Relaxed structures: P4/nmm InBi(001) on F-43m SiC(100)

4 cells of InBi(001) on 10 of SiC(100), with [010] along [02-1]; the film is strained by −0.1% and −0.1% in the plane and +0.2% along its normal. The learned potential PET-MAD placed the film on the substrate, for up to three pairs of terminations. DFT then relaxed up to 6 Å on each side of the interface, with the rest of the substrate held and the rest of the film rigid, and the same atoms of each slab alone.

The interface (24 Bi, 90 C, 24 In and 90 Si atoms), relaxed in r2SCAN+rVV10:
228
Lattice="-3.0762 9.2285 0 -9.2285 -3.0762 0 0 0 50.4" pbc="T T F"
Si -7.7 -1.528 7.567
Si -4.624 1.548 7.567
Si -7.7 4.625 7.567
Si -1.548 4.625 7.567
Si -4.624 7.701 7.567
C -7.69 -2.406 9.206
C -7.691 -0.663 9.21
C -4.614 0.67 9.206
C -10.767 2.413 9.21
C -4.614 2.413 9.21
C -7.69 3.746 9.206
C -1.538 3.746 9.206
C -7.691 5.489 9.21
C -4.614 6.822 9.206
C -4.614 8.565 9.21
Si -9.229 -3.072 10.147
Si -9.23 0.002 10.147
Si -6.152 0.005 10.147
Si -3.078 0.002 10.147
Si -9.229 3.081 10.147
Si -6.154 3.078 10.147
Si -3.076 3.081 10.147
Si -9.23 6.155 10.147
Si -6.152 6.157 10.147
Si -3.078 6.155 10.147
C -9.31 -1.535 11.252
C -6.07 -1.535 11.251
C -9.147 1.541 11.251
C -6.234 1.541 11.252
C -2.994 1.541 11.251
C -9.31 4.617 11.252
C -6.07 4.617 11.251
C -3.158 4.617 11.252
C -6.234 7.693 11.252
C -2.994 7.693 11.251
Si -7.691 -1.536 12.313
Si -4.615 1.541 12.313
Si -7.691 4.617 12.313
Si -1.539 4.617 12.313
Si -4.615 7.693 12.313
Si -4.615 -1.536 12.384
Si -7.691 1.54 12.384
Si -1.538 1.54 12.384
Si -10.767 4.616 12.384
Si -4.615 4.616 12.384
C -7.691 -0.013 13.433
C -4.615 0.017 13.433
C -1.538 -0.013 13.433
C -10.767 3.063 13.433
C -7.691 3.093 13.433
C -4.615 3.063 13.433
C -1.538 3.093 13.433
C -7.691 6.139 13.433
C -10.767 6.169 13.433
C -4.615 6.169 13.433
Si -9.229 0 14.519
Si -6.152 0 14.519
Si -3.076 0 14.519
Si 0 0 14.519
Si -9.229 3.076 14.519
Si -6.152 3.076 14.519
Si -3.076 3.076 14.519
Si -9.229 6.152 14.519
Si -6.152 6.152 14.519
Si -3.076 6.152 14.519
C -9.229 -1.538 15.607
C -6.152 -1.538 15.607
C -9.229 1.538 15.607
C -6.152 1.538 15.607
C -3.076 1.538 15.607
C -9.229 4.614 15.607
C -6.152 4.614 15.607
C -3.076 4.614 15.607
C -6.152 7.69 15.607
C -3.076 7.69 15.607
Si -7.69 -1.538 16.694
Si -4.614 -1.538 16.694
Si -7.69 1.538 16.694
Si -4.614 1.538 16.694
Si -1.538 1.538 16.694
Si -10.767 4.614 16.694
Si -7.69 4.614 16.694
Si -4.614 4.614 16.694
Si -1.538 4.614 16.694
Si -4.614 7.69 16.694
C -7.69 0 17.782
C -4.614 0 17.782
C -1.538 0 17.782
C -10.767 3.076 17.782
C -7.69 3.076 17.782
C -4.614 3.076 17.782
C -1.538 3.076 17.782
C -10.767 6.152 17.782
C -7.69 6.152 17.782
C -4.614 6.152 17.782
Si -9.229 0 18.869
Si -6.152 0 18.869
Si -3.076 0 18.869
Si 0 0 18.869
Si -9.229 3.076 18.869
Si -6.152 3.076 18.869
Si -3.076 3.076 18.869
Si -9.229 6.152 18.869
Si -6.152 6.152 18.869
Si -3.076 6.152 18.869
C -9.229 -1.538 19.957
C -6.152 -1.538 19.957
C -9.229 1.538 19.957
C -6.152 1.538 19.957
C -3.076 1.538 19.957
C -9.229 4.614 19.957
C -6.152 4.614 19.957
C -3.076 4.614 19.957
C -6.152 7.69 19.957
C -3.076 7.69 19.957
Si -7.69 -1.538 21.044
Si -4.614 -1.538 21.044
Si -7.69 1.538 21.044
Si -4.614 1.538 21.044
Si -1.538 1.538 21.044
Si -10.767 4.614 21.044
Si -7.69 4.614 21.044
Si -4.614 4.614 21.044
Si -1.538 4.614 21.044
Si -4.614 7.69 21.044
C -7.7 0.008 22.123
C -4.604 0.006 22.12
C -1.537 -0.01 22.142
C -10.775 3.071 22.122
C -7.678 3.069 22.127
C -4.622 3.081 22.147
C -1.535 3.075 22.141
C -10.77 6.15 22.131
C -7.689 6.153 22.132
C -4.62 6.158 22.144
Si -9.223 -0.008 23.239
Si -6.15 0.031 23.18
Si -3.08 -0.01 23.231
Si -9.227 3.043 23.182
Si -3.077 3.075 23.228
Si -12.3 6.149 23.232
Si -9.229 6.151 23.205
Si -6.161 6.152 23.239
Si -3.076 6.157 23.228
Si -6.16 3.086 23.255
C -6.164 -1.474 24.234
C -9.217 4.55 24.237
C -9.207 -1.56 24.335
C -9.231 1.544 24.317
C -6.139 1.526 24.325
C -3.049 1.525 24.297
C -3.1 4.626 24.302
C -6.185 7.668 24.349
C -3.059 7.702 24.342
C -6.184 4.644 24.366
Si -7.639 -1.517 25.385
Si -4.709 -1.53 25.392
Si -7.686 1.538 25.41
Si -4.552 1.534 25.406
Si -1.533 1.536 25.437
Si -10.686 4.587 25.373
Si -7.768 4.592 25.428
Si -4.609 4.609 25.447
Si -1.583 4.602 25.399
Si -4.622 7.705 25.423
C -8.456 6.15 26.338
C -10.117 6.153 26.304
C -4.593 3.052 26.42
C -1.545 3.087 26.416
C -7.808 -0.006 26.493
C -4.519 -0.023 26.485
C -1.509 0.009 26.496
C -10.808 3.065 26.47
C -7.575 3.07 26.525
C -4.596 6.165 26.496
Si -9.365 0.161 27.536
Si -5.999 2.916 27.547
Si -3.075 6.362 27.525
Si -3.001 -0.096 27.564
In -12.127 5.874 28.009
Bi -6.148 0.114 28.066
Bi -9.219 2.891 28.1
Si -9.218 6.229 28.062
Bi -6.075 6.401 28.288
Bi -9.282 -1.168 29.856
In -5.79 3.828 29.967
In -2.853 0.813 30.061
In -3.484 6.019 30.083
In -8.368 4.19 31.026
In -6.654 -0.328 31.277
In -1.715 4.32 31.591
Bi -4.756 7.973 31.937
Bi -4.101 2.636 32.04
In -7.539 6.976 32.119
Bi -10.395 5.835 32.281
Bi -8.289 1.735 32.71
Bi -9.627 -1.376 34.207
Bi -5.013 0.162 34.207
Bi -11.165 3.238 34.207
Bi -6.551 4.776 34.207
In -7.32 -0.607 36.109
In -10.396 0.931 36.109
In -2.705 0.931 36.109
In -5.782 2.469 36.109
In -8.858 4.007 36.109
In -11.934 5.545 36.109
In -4.244 5.545 36.109
In -7.32 7.083 36.109
Bi -8.089 1.7 38.01
Bi -3.474 3.238 38.01
Bi -9.627 6.314 38.01
Bi -5.013 7.852 38.01
Bi -9.631 -1.374 39.339
Bi -5.017 0.164 39.339
Bi -11.17 3.24 39.339
Bi -6.555 4.778 39.339
In -7.322 -0.604 41.22
In -10.383 0.941 41.224
In -2.708 0.934 41.22
In -5.768 2.479 41.224
In -8.86 4.011 41.22
In -4.246 5.549 41.22
In -11.921 5.555 41.224
In -7.306 7.093 41.224
Bi -8.075 1.71 43.018
Bi -3.461 3.248 43.018
Bi -9.613 6.324 43.018
Bi -4.999 7.862 43.018

The strained slab of P4/nmm InBi(001) alone (24 Bi and 24 In atoms), relaxed in r2SCAN+rVV10:
48
Lattice="-3.0762 9.2285 0 -9.2285 -3.0762 0 0 0 26.88" pbc="T T F"
Bi -5.134 -0.01 6.518
Bi -0.52 1.528 6.518
Bi -6.672 4.604 6.518
Bi -2.058 6.142 6.518
In -7.441 -0.781 8.337
In -2.827 0.758 8.337
In -5.905 2.297 8.337
In -8.979 3.834 8.337
In -1.29 3.835 8.337
In -4.365 5.372 8.337
In -7.443 6.911 8.337
In -2.829 8.449 8.337
Bi -8.213 1.523 10.279
Bi -3.599 3.061 10.279
Bi -9.751 6.137 10.279
Bi -5.137 7.676 10.279
Bi -5.148 -0.025 11.535
Bi -0.534 1.513 11.535
Bi -6.686 4.59 11.535
Bi -2.072 6.128 11.535
In -7.455 -0.794 13.436
In -2.841 0.744 13.436
In -5.917 2.283 13.436
In -8.993 3.821 13.436
In -1.303 3.821 13.436
In -4.379 5.359 13.436
In -7.455 6.897 13.436
In -2.841 8.435 13.436
Bi -8.224 1.513 15.338
Bi -3.61 3.051 15.338
Bi -9.762 6.128 15.338
Bi -5.148 7.666 15.338
Bi -5.153 -0.023 16.666
Bi -0.538 1.516 16.666
Bi -6.691 4.592 16.666
Bi -2.076 6.13 16.666
In -7.457 -0.79 18.547
In -2.843 0.748 18.547
In -8.995 3.824 18.547
In -4.381 5.362 18.547
In -5.904 2.292 18.552
In -1.289 3.83 18.552
In -7.442 6.906 18.552
In -2.828 8.444 18.552
Bi -8.211 1.523 20.346
Bi -3.597 3.061 20.346
Bi -9.749 6.137 20.346
Bi -5.135 7.675 20.346

The interface (24 Bi, 90 C, 24 In and 90 Si atoms), relaxed in r2SCAN+rVV10:
228
Lattice="-3.0762 9.2285 0 -9.2285 -3.0762 0 0 0 50.4" pbc="T T F"
C -4.616 0.035 7.61
C -7.692 3.111 7.61
C -1.539 3.111 7.61
C -10.768 6.187 7.61
C -4.616 6.187 7.61
Si -9.495 0.005 8.767
Si -5.89 0.003 8.769
Si -3.343 0.005 8.767
Si -8.966 3.08 8.769
Si -6.419 3.081 8.767
Si -2.813 3.08 8.769
Si -12.042 6.156 8.769
Si -9.495 6.157 8.767
Si -5.89 6.156 8.769
Si -3.343 6.157 8.767
C -9.232 -1.535 9.818
C -6.149 -1.536 9.818
C -9.225 1.54 9.818
C -6.156 1.541 9.818
C -3.073 1.54 9.818
C -9.232 4.617 9.818
C -6.149 4.617 9.818
C -3.08 4.617 9.818
C -6.156 7.693 9.818
C -3.073 7.693 9.818
Si -7.69 -1.525 10.916
Si -7.69 1.529 10.919
Si -1.538 1.529 10.919
Si -10.766 1.551 10.916
Si -4.614 1.551 10.916
Si -10.766 4.606 10.919
Si -7.69 4.627 10.916
Si -4.614 4.605 10.919
Si -7.69 7.682 10.919
Si -4.614 7.704 10.916
C -7.69 0.002 11.996
C -4.616 0.002 11.991
C -1.538 0.002 11.996
C -10.767 3.078 11.996
C -7.692 3.078 11.991
C -4.614 3.078 11.996
C -1.54 3.078 11.991
C -10.768 6.154 11.991
C -7.69 6.154 11.996
C -4.616 6.154 11.991
Si -9.23 0 13.087
Si -6.152 0 13.088
Si -3.078 0 13.087
Si 0 0 13.088
Si -9.228 3.077 13.088
Si -6.154 3.076 13.087
Si -3.076 3.077 13.088
Si -9.23 6.153 13.087
Si -6.152 6.153 13.088
Si -3.078 6.153 13.087
C -9.229 -1.538 14.166
C -6.152 -1.538 14.166
C -9.229 1.538 14.166
C -6.152 1.538 14.166
C -3.076 1.538 14.166
C -9.229 4.614 14.166
C -6.152 4.614 14.166
C -3.076 4.614 14.166
C -6.152 7.69 14.166
C -3.076 7.69 14.166
Si -7.69 -1.538 15.254
Si -4.614 -1.538 15.254
Si -7.69 1.538 15.254
Si -4.614 1.538 15.254
Si -1.538 1.538 15.254
Si -10.767 4.614 15.254
Si -7.69 4.614 15.254
Si -4.614 4.614 15.254
Si -1.538 4.614 15.254
Si -4.614 7.69 15.254
C -7.69 0 16.342
C -4.614 0 16.342
C -1.538 0 16.342
C -10.767 3.076 16.342
C -7.69 3.076 16.342
C -4.614 3.076 16.342
C -1.538 3.076 16.342
C -10.767 6.152 16.342
C -7.69 6.152 16.342
C -4.614 6.152 16.342
Si -9.229 0 17.429
Si -6.152 0 17.429
Si -3.076 0 17.429
Si 0 0 17.429
Si -9.229 3.076 17.429
Si -6.152 3.076 17.429
Si -3.076 3.076 17.429
Si -9.229 6.152 17.429
Si -6.152 6.152 17.429
Si -3.076 6.152 17.429
C -9.229 -1.538 18.517
C -6.152 -1.538 18.517
C -9.229 1.538 18.517
C -6.152 1.538 18.517
C -3.076 1.538 18.517
C -9.229 4.614 18.517
C -6.152 4.614 18.517
C -3.076 4.614 18.517
C -6.152 7.69 18.517
C -3.076 7.69 18.517
Si -7.69 -1.538 19.605
Si -4.614 -1.538 19.605
Si -7.69 1.538 19.605
Si -4.614 1.538 19.605
Si -1.538 1.538 19.605
Si -10.767 4.614 19.605
Si -7.69 4.614 19.605
Si -4.614 4.614 19.605
Si -1.538 4.614 19.605
Si -4.614 7.69 19.605
C -7.69 0 20.692
C -4.614 0 20.692
C -1.538 0 20.692
C -10.767 3.076 20.692
C -7.69 3.076 20.692
C -4.614 3.076 20.692
C -1.538 3.076 20.692
C -10.767 6.152 20.692
C -7.69 6.152 20.692
C -4.614 6.152 20.692
Si -9.227 -0.013 21.785
Si -6.151 -0.011 21.772
Si -3.076 0.004 21.786
Si -9.229 3.073 21.784
Si -6.153 3.089 21.772
Si -3.078 3.089 21.786
Si -9.228 6.147 21.785
Si -6.153 6.161 21.786
Si -3.079 6.16 21.791
Si -3.073 9.221 21.79
C -6.151 1.539 22.814
C -9.209 -1.558 22.878
C -6.154 -1.549 22.87
C -9.244 1.528 22.856
C -3.063 1.55 22.859
C -9.222 4.614 22.877
C -6.15 4.629 22.871
C -3.096 4.634 22.879
C -6.159 7.694 22.881
C -3.075 7.691 22.895
Si -7.676 1.504 23.893
Si -4.629 1.566 23.899
Si -7.672 -1.577 23.991
Si -4.632 -1.527 23.971
Si -1.514 1.551 23.961
Si -10.747 4.579 23.983
Si -7.677 4.607 23.964
Si -1.562 4.608 23.962
Si -4.631 4.656 23.994
Si -4.631 7.723 23.984
C -7.687 -0.023 25.004
C -4.643 0.054 24.982
C -7.675 3.026 24.966
C -4.621 3.099 25.015
C -1.539 3.079 25.031
C -1.549 0.033 25.066
C -10.748 3.049 25.072
C -10.73 6.094 25.114
C -7.69 6.156 25.087
C -4.64 6.213 25.113
Si -9.211 0.131 26.124
Si -6.172 0.112 26.094
Si -3.142 0.289 26.098
Si -9.157 2.754 26.116
Si -6.163 2.915 26.052
Si -3.086 2.974 26.126
Si -9.191 5.817 26.2
Si -3.064 6.204 26.176
Si -6.179 6.461 26.214
Si -3.08 9.193 26.173
C -9.189 -1.477 27.141
C -6.277 1.538 27.163
C -3.11 4.584 27.161
C -8.956 4.251 27.26
C -6.39 8.038 27.258
Bi -6.666 4.622 28.037
Bi -5.58 -1.585 28.063
In -5.131 1.582 28.92
Bi -9.448 -1.851 29.249
In -2.78 -0.351 29.24
In -9.515 3.657 29.315
Bi -2.691 4.691 29.277
In -3.051 7.554 30.315
In -5.045 3.496 31.034
In -6.891 5.725 31.055
In -6.779 -0.828 31.213
In -10.243 0.04 31.51
Bi -7.975 2.027 31.454
Bi -9.773 5.414 31.961
Bi -5.436 8.085 32.066
Bi -3.378 2.55 33.199
Bi -4.998 -0.532 34.068
Bi -0.384 1.006 34.068
Bi -6.536 4.083 34.068
Bi -1.922 5.621 34.068
In -7.305 -1.301 35.97
In -2.691 0.237 35.97
In -5.767 1.775 35.97
In -8.843 3.313 35.97
In -1.153 3.314 35.97
In -4.229 4.852 35.97
In -7.305 6.39 35.97
In -2.691 7.928 35.97
Bi -8.074 1.006 37.871
Bi -3.46 2.545 37.871
Bi -9.612 5.621 37.871
Bi -4.998 7.159 37.871
Bi -5.003 -0.53 39.2
Bi -0.389 1.008 39.2
Bi -6.541 4.085 39.2
Bi -1.927 5.623 39.2
In -7.307 -1.297 41.081
In -2.693 0.241 41.081
In -5.754 1.785 41.086
In -8.845 3.317 41.081
In -1.14 3.323 41.086
In -4.231 4.855 41.081
In -7.292 6.399 41.086
In -2.678 7.937 41.086
Bi -8.061 1.016 42.88
Bi -3.447 2.554 42.88
Bi -9.599 5.63 42.88
Bi -4.985 7.168 42.88
